Relaxed structures: PdNi3Ga3Al

One point defect at a time was put into PdNi3Ga3Al: Ni-on-Al antisite; Ga-on-Pd antisite; C interstitial. The perfect cell has 32 atoms. Its lattice was held, and the atoms relaxed.

A neutral Ni-on-Al antisite in PdNi3Ga3Al (R3), 32-atom cell, relaxed in r2SCAN:
{"group": "R3", "cell": {"a": 13.187, "c": 8.18}, "sites": [["Al", "9b", 0.1662, 0.8322, 0.1136], ["Ga", "9b", 0.0497, 0.8515, 0.5636], ["Ga", "9b", 0.0513, 0.3503, 0.5596], ["Ga", "9b", 0.1338, 0.1169, 0.2291], ["Ga", "9b", 0.1571, 0.6994, 0.5554], ["Ni", "3a", 0, 0, 0.7851], ["Ni", "9b", 0.0121, 0.6319, 0.0013], ["Ni", "9b", 0.0158, 0.134, 0.0078], ["Ni", "9b", 0.0365, 0.2168, 0.3331], ["Ni", "9b", 0.1797, 0.4656, 0.3297], ["Pd", "3a", 0, 0, 0.4704], ["Pd", "9b", 0.1668, 0.8331, 0.809]]}

A neutral Ni-on-Al antisite in PdNi3Ga3Al (R3), 32-atom cell, relaxed in PBEsol:
{"group": "R3", "cell": {"a": 13.154, "c": 8.162}, "sites": [["Al", "9b", 0.1661, 0.8323, 0.1138], ["Ga", "9b", 0.0499, 0.8518, 0.564], ["Ga", "9b", 0.0516, 0.3506, 0.5598], ["Ga", "9b", 0.1335, 0.1165, 0.2292], ["Ga", "9b", 0.157, 0.6992, 0.5554], ["Ni", "3a", 0, 0, 0.7845], ["Ni", "9b", 0.0122, 0.6324, 0.0013], ["Ni", "9b", 0.0158, 0.1341, 0.0071], ["Ni", "9b", 0.0362, 0.2166, 0.3332], ["Ni", "9b", 0.1797, 0.4659, 0.3298], ["Pd", "3a", 0, 0, 0.4706], ["Pd", "9b", 0.1669, 0.8329, 0.8089]]}

A neutral Ni-on-Al antisite in PdNi3Ga3Al (R3), 32-atom cell, relaxed in r2SCAN+rVV10:
{"group": "R3", "cell": {"a": 13.142, "c": 8.155}, "sites": [["Al", "9b", 0.1662, 0.8323, 0.1136], ["Ga", "9b", 0.0497, 0.8515, 0.5636], ["Ga", "9b", 0.0513, 0.3503, 0.5597], ["Ga", "9b", 0.1337, 0.1168, 0.2291], ["Ga", "9b", 0.157, 0.6994, 0.5556], ["Ni", "3a", 0, 0, 0.7848], ["Ni", "9b", 0.0123, 0.6321, 0.0014], ["Ni", "9b", 0.0159, 0.134, 0.0075], ["Ni", "9b", 0.0364, 0.2168, 0.3332], ["Ni", "9b", 0.1799, 0.4659, 0.33], ["Pd", "3a", 0, 0, 0.4704], ["Pd", "9b", 0.1668, 0.833, 0.8087]]}

A neutral Ga-on-Pd antisite in PdNi3Ga3Al (R3), 32-atom cell, relaxed in r2SCAN:
{"group": "R3", "cell": {"a": 13.187, "c": 8.18}, "sites": [["Al", "3a", 0, 0, 0.7881], ["Al", "9b", 0.0002, 0.4987, 0.7832], ["Ga", "3a", 0, 0, 0.4717], ["Ga", "9b", 0.0501, 0.3482, 0.5599], ["Ga", "9b", 0.0505, 0.8453, 0.5646], ["Ga", "9b", 0.1361, 0.1202, 0.2173], ["Ga", "9b", 0.15, 0.6998, 0.5603], ["Ni", "9b", 0.0124, 0.1329, 0.9997], ["Ni", "9b", 0.0151, 0.6323, 0.0021], ["Ni", "9b", 0.0341, 0.2073, 0.3391], ["Ni", "9b", 0.1836, 0.471, 0.3293], ["Pd", "9b", 0.0013, 0.4984, 0.4787]]}

A neutral Ga-on-Pd antisite in PdNi3Ga3Al (R3), 32-atom cell, relaxed in PBEsol:
{"group": "R3", "cell": {"a": 13.154, "c": 8.162}, "sites": [["Al", "3a", 0, 0, 0.7885], ["Al", "9b", 0.1654, 0.3335, 0.1165], ["Ga", "3a", 0, 0, 0.4716], ["Ga", "9b", 0.0505, 0.3483, 0.5598], ["Ga", "9b", 0.0507, 0.8455, 0.5647], ["Ga", "9b", 0.1359, 0.1198, 0.2173], ["Ga", "9b", 0.1497, 0.7, 0.5605], ["Ni", "9b", 0.0126, 0.1334, 0.9998], ["Ni", "9b", 0.0153, 0.6325, 0.002], ["Ni", "9b", 0.0341, 0.2076, 0.3386], ["Ni", "9b", 0.1836, 0.471, 0.3297], ["Pd", "9b", 0.0014, 0.4984, 0.4786]]}

A neutral Ga-on-Pd antisite in PdNi3Ga3Al (R3), 32-atom cell, relaxed in r2SCAN+rVV10:
{"group": "R3", "cell": {"a": 13.142, "c": 8.155}, "sites": [["Al", "3a", 0, 0, 0.7879], ["Al", "9b", 0.0002, 0.4988, 0.783], ["Ga", "3a", 0, 0, 0.4716], ["Ga", "9b", 0.0501, 0.3482, 0.5599], ["Ga", "9b", 0.0505, 0.8454, 0.5646], ["Ga", "9b", 0.136, 0.1201, 0.2176], ["Ga", "9b", 0.15, 0.6999, 0.5604], ["Ni", "9b", 0.0126, 0.133, 0.9998], ["Ni", "9b", 0.0152, 0.6324, 0.0022], ["Ni", "9b", 0.034, 0.2075, 0.3391], ["Ni", "9b", 0.1837, 0.4709, 0.3295], ["Pd", "9b", 0.0013, 0.4984, 0.4783]]}

A neutral C interstitial in PdNi3Ga3Al (R3), 32-atom cell, relaxed in r2SCAN:
33
Lattice="6.5934 3.8067 -2.7268 -6.5934 3.8067 -2.7268 0 7.6134 2.7268" pbc="T T T"
Pd 3.25 5.785 -3.908
Pd -0.001 11.483 -3.869
Pd -3.32 5.755 -3.845
Al 0.029 7.67 -3.681
Ni -2.342 8.266 -3.015
Ni 0.644 5.386 -2.701
Ni 1.629 9.431 -2.695
Ga 2.57 4.209 -1.969
Ga 4.955 6.018 -1.956
Ga -4.381 7.071 -1.928
Ga 2.243 7.103 -1.852
Ga -0.647 10.024 -1.86
Ga -3.964 4.261 -1.819
Ga -1.644 5.837 -1.815
Ga 1.583 11.667 -1.811
Ga -1.016 12.831 -1.84
C -2.462 7.768 -1.331
Pd -0.12 7.685 -1.169
Al -0.008 3.858 -0.914
Al -3.328 9.638 -0.947
Al 3.215 9.474 -0.831
Ni 0.702 1.538 -0.003
Ni 1.603 5.616 -0.031
Ni 3.979 7.251 -0.036
Ni -5.625 10.11 0.017
Ni 0.905 10.096 0.012
Ni -1.662 11.29 -0.007
Ni 4.905 11.337 0.032
Ni -2.377 4.433 0.058
Ni -2.593 7.232 0.345
Ga 1.611 7.845 0.858
Ga -0.995 9.038 0.943
Ga -0.634 6.139 0.955

A neutral C interstitial in PdNi3Ga3Al (R3), 32-atom cell, relaxed in PBEsol:
33
Lattice="6.5772 3.7974 -2.7205 -6.5772 3.7974 -2.7205 0 7.5947 2.7205" pbc="T T T"
Pd 3.239 5.771 -3.897
Pd 0.005 11.45 -3.866
Pd -3.316 5.747 -3.83
Al 0.021 7.656 -3.675
Ni -2.355 8.253 -3.015
Ni 0.637 5.377 -2.7
Ni 1.625 9.405 -2.69
Ga 2.555 4.198 -1.966
Ga 4.94 6.006 -1.954
Ga -4.338 7.061 -1.897
Ga -0.645 9.993 -1.859
Ga -3.955 4.251 -1.816
Ga -1.648 5.822 -1.822
Ga 2.242 7.075 -1.849
Ga 1.576 11.64 -1.811
Ga -1.02 12.793 -1.842
C -2.374 7.776 -1.316
Pd -0.114 7.659 -1.162
Al -0.008 3.85 -0.915
Al -3.323 9.614 -0.944
Al 3.202 9.443 -0.826
Ni 0.701 1.545 -0.003
Ni 1.6 5.599 -0.024
Ni 3.969 7.235 -0.035
Ni -5.614 10.084 0.019
Ni 0.9 10.068 0.012
Ni -1.661 11.258 -0.009
Ni 4.885 11.307 0.028
Ni -2.37 4.424 0.056
Ni -2.609 7.21 0.343
Ga -0.637 6.121 0.95
Ga 1.603 7.828 0.862
Ga -1 9.008 0.935

A neutral C interstitial in PdNi3Ga3Al (R3), 32-atom cell, relaxed in r2SCAN+rVV10:
33
Lattice="6.5711 3.7939 -2.7184 -6.5711 3.7939 -2.7184 0 7.5877 2.7184" pbc="T T T"
Pd 3.238 5.765 -3.893
Pd -0.001 11.444 -3.856
Pd -3.309 5.736 -3.829
Al 0.028 7.645 -3.669
Ni -2.336 8.242 -3.009
Ni 0.64 5.369 -2.694
Ni 1.624 9.398 -2.689
Ga 2.559 4.194 -1.963
Ga 4.939 5.998 -1.953
Ga -4.361 7.05 -1.918
Ga -0.646 9.987 -1.856
Ga -3.951 4.248 -1.814
Ga -1.639 5.818 -1.812
Ga 2.238 7.077 -1.848
Ga 1.575 11.627 -1.806
Ga -1.013 12.786 -1.836
C -2.441 7.748 -1.324
Pd -0.115 7.657 -1.16
Al -0.008 3.845 -0.911
Al -3.319 9.607 -0.943
Al 3.203 9.439 -0.827
Ni 0.699 1.535 -0.004
Ni 1.599 5.594 -0.032
Ni 3.964 7.227 -0.037
Ni -5.606 10.077 0.016
Ni 0.902 10.062 0.011
Ni -1.656 11.251 -0.008
Ni 4.888 11.296 0.031
Ni -2.366 4.42 0.056
Ni -2.592 7.207 0.347
Ga -0.633 6.118 0.949
Ga 1.605 7.818 0.856
Ga -0.993 9.005 0.938
